Relaxed structures: R-3m RbSmS2(0001) on R-3m SrCN2(01-12)

6 cells of RbSmS2(0001) on 4 of SrCN2(01-12), with [11-20] along [2-1-10]; the film is strained by +2.9% and −4.5% in the plane and +0.7% along its normal. The learned potential PET-MAD placed the film on the substrate, for up to three pairs of terminations. DFT then relaxed up to 6 Å on each side of the interface, with the rest of the substrate held and the rest of the film rigid, and the same atoms of each slab alone.

The interface (24 C, 48 N, 18 Rb, 36 S, 18 Sm and 24 Sr atoms), relaxed in r2SCAN+rVV10:
168
Lattice="3.9522 0 0 0 22.132 0 0 0 56" pbc="T T F"
N 0.002 2.302 7.316
N 0.002 7.835 7.316
N 0.002 13.368 7.316
N 0.002 18.901 7.316
C 0.003 1.136 7.669
Sr 1.979 3.843 7.713
C 0.003 6.669 7.669
Sr 1.979 9.376 7.713
C 0.003 12.202 7.669
Sr 1.979 14.909 7.713
C 0.003 17.735 7.669
Sr 1.979 20.442 7.713
N 0.003 5.491 8.052
N 0.003 11.024 8.052
N 0.003 16.557 8.052
N 0.003 22.09 8.052
N 1.975 3.756 10.276
N 1.975 9.289 10.276
N 1.975 14.822 10.276
N 1.975 20.355 10.276
Sr 0.001 5.396 10.713
Sr 0.001 10.929 10.713
Sr 0.001 16.462 10.713
Sr 0.001 21.995 10.713
C 1.975 2.625 10.752
C 1.975 8.158 10.752
C 1.975 13.691 10.752
C 1.975 19.224 10.752
N 1.976 1.496 11.232
N 1.976 7.029 11.232
N 1.976 12.562 11.232
N 1.976 18.095 11.232
N 0 5.188 13.345
N 0 10.721 13.345
N 0 16.254 13.345
N 0 21.787 13.345
Sr 1.976 1.298 13.854
C 0 4.065 13.854
Sr 1.976 6.832 13.854
C 0 9.598 13.854
Sr 1.976 12.364 13.854
C 0 15.131 13.854
Sr 1.976 17.898 13.854
C 0 20.664 13.854
N 0 2.942 14.362
N 0 8.475 14.362
N 0 14.008 14.362
N 0 19.541 14.362
N 1.976 1.066 16.464
N 1.976 6.599 16.464
N 1.976 12.132 16.464
N 1.976 17.665 16.464
Sr 0 2.71 16.972
C 1.976 5.476 16.972
Sr 0 8.243 16.972
C 1.976 11.009 16.972
Sr 0 13.776 16.972
C 1.976 16.543 16.972
Sr 0 19.309 16.972
C 1.976 22.076 16.972
N 1.976 4.354 17.48
N 1.976 9.887 17.48
N 1.976 15.42 17.48
N 1.976 20.953 17.48
N 3.951 2.554 19.583
N 3.952 8.073 19.606
N 0.002 13.549 19.596
N 3.952 19.088 19.579
C 3.951 1.399 20.001
C 0.001 17.947 20.037
Sr 1.975 4.188 20.093
C 3.951 6.943 20.09
Sr 1.975 9.704 20.146
C 0 12.438 20.123
Sr 1.978 15.181 20.123
Sr 1.976 20.706 20.081
N 3.952 0.246 20.429
N 0.002 16.809 20.499
N 3.951 5.812 20.572
N 3.951 11.328 20.652
N 1.974 4.059 22.712
N 1.975 20.84 22.739
N 1.975 9.614 22.818
N 1.98 15.21 22.828
Sr 3.951 0.295 22.977
C 1.977 19.62 22.953
Sr 3.95 5.649 23.146
C 1.974 8.419 23.135
Sr 0.003 16.894 23.08
N 1.98 18.416 23.124
C 1.974 2.904 23.155
C 1.977 14.017 23.164
Sr 3.951 11.261 23.254
N 1.974 7.237 23.451
N 1.974 12.847 23.511
N 1.975 1.757 23.573
Rb 1.97 0.285 26.419
Rb 1.97 14.734 26.375
Rb 1.97 7.653 26.451
S 1.969 17.239 28.349
S 3.946 6.268 28.385
S 1.969 9.946 28.445
S 3.946 13.595 28.412
S 3.946 21.033 28.362
S 1.969 2.544 28.46
Sm 1.97 19.677 29.821
Sm 1.97 4.941 29.882
Sm 1.97 12.324 29.927
Sm 3.946 16.053 29.928
Sm 3.946 1.298 29.986
Sm 3.946 8.688 29.982
S 3.946 3.731 31.45
S 1.97 7.374 31.45
S 1.97 14.759 31.443
S 3.946 18.471 31.392
S 1.97 22.093 31.44
S 3.946 11.093 31.471
Rb 1.97 2.401 33.755
Rb 3.946 6.09 33.755
Rb 1.97 9.779 33.755
Rb 3.946 13.467 33.755
Rb 1.97 17.156 33.755
Rb 3.946 20.845 33.755
S 3.945 1.169 36.076
S 1.969 4.858 36.076
S 3.945 8.546 36.076
S 1.969 12.235 36.076
S 3.945 15.924 36.076
S 1.969 19.613 36.076
Sm 3.946 3.632 37.597
Sm 1.97 7.321 37.597
Sm 3.946 11.009 37.597
Sm 1.97 14.698 37.597
Sm 3.946 18.387 37.597
Sm 1.97 22.075 37.597
S 1.97 2.403 39.118
S 3.946 6.092 39.118
S 1.97 9.781 39.118
S 3.946 13.469 39.118
S 1.97 17.158 39.118
S 3.946 20.847 39.118
Rb 3.946 1.172 41.437
Rb 1.97 4.86 41.437
Rb 3.946 8.549 41.437
Rb 1.97 12.238 41.437
Rb 3.946 15.927 41.437
Rb 1.97 19.615 41.437
S 3.944 3.549 43.738
S 1.968 7.28 43.733
S 3.944 10.927 43.738
S 1.968 14.657 43.733
S 3.944 18.304 43.738
S 1.968 22.035 43.733
Sm 1.968 2.349 45.243
Sm 3.944 5.982 45.157
Sm 1.968 9.726 45.243
Sm 3.944 13.359 45.157
Sm 1.968 17.104 45.243
Sm 3.944 20.736 45.157
S 1.971 4.777 46.624
S 1.971 12.154 46.624
S 1.971 19.532 46.624
S 3.945 1.044 46.661
S 3.945 8.421 46.661
S 3.945 15.798 46.661
Rb 1.969 7.113 48.681
Rb 1.969 14.49 48.681
Rb 1.969 21.867 48.681

The strained slab of R-3m RbSmS2(0001) alone (18 Rb, 36 S and 18 Sm atoms), relaxed in r2SCAN+rVV10:
72
Lattice="3.9522 0 0 0 22.132 0 0 0 35.84" pbc="T T F"
Rb 1.97 0.208 6.754
Rb 1.97 7.585 6.754
Rb 1.97 14.963 6.754
S 3.946 6.278 8.72
S 3.946 13.655 8.72
S 3.946 21.032 8.72
S 1.97 2.54 8.761
S 1.97 9.917 8.76
S 1.97 17.294 8.761
Sm 1.97 4.951 10.206
Sm 1.97 12.328 10.206
Sm 1.97 19.706 10.206
Sm 3.946 1.317 10.304
Sm 3.946 8.694 10.304
Sm 3.946 16.071 10.304
S 1.97 -0.001 11.778
S 3.946 3.741 11.767
S 1.97 7.376 11.778
S 3.946 11.119 11.767
S 1.97 14.754 11.778
S 3.946 18.496 11.767
Rb 1.97 2.421 14.078
Rb 3.946 6.11 14.078
Rb 1.97 9.799 14.078
Rb 3.946 13.487 14.078
Rb 1.97 17.176 14.078
Rb 3.946 20.865 14.078
S 3.946 1.189 16.399
S 1.97 4.878 16.399
S 3.946 8.566 16.399
S 1.97 12.255 16.399
S 3.946 15.944 16.399
S 1.97 19.632 16.399
Sm 3.946 3.652 17.921
Sm 1.97 7.34 17.921
Sm 3.946 11.029 17.921
Sm 1.97 14.718 17.921
Sm 3.946 18.406 17.921
Sm 1.97 22.095 17.921
S 1.971 2.423 19.441
S 3.947 6.112 19.441
S 1.971 9.8 19.441
S 3.947 13.489 19.441
S 1.971 17.178 19.441
S 3.947 20.866 19.441
Rb 3.946 1.192 21.761
Rb 1.97 4.88 21.761
Rb 3.946 8.569 21.761
Rb 1.97 12.258 21.761
Rb 3.946 15.946 21.761
Rb 1.97 19.635 21.761
S 3.945 3.569 24.061
S 1.969 7.3 24.056
S 3.945 10.947 24.061
S 1.969 14.677 24.056
S 3.945 18.324 24.061
S 1.969 22.055 24.056
Sm 3.945 6.002 25.48
Sm 3.945 13.379 25.48
Sm 3.945 20.756 25.48
Sm 1.969 2.369 25.566
Sm 1.969 9.746 25.566
Sm 1.969 17.123 25.566
S 1.971 4.797 26.948
S 1.971 12.174 26.948
S 1.971 19.552 26.948
S 3.946 1.063 26.984
S 3.946 8.441 26.984
S 3.946 15.818 26.984
Rb 1.97 7.133 29.004
Rb 1.97 14.51 29.004
Rb 1.97 21.887 29.004
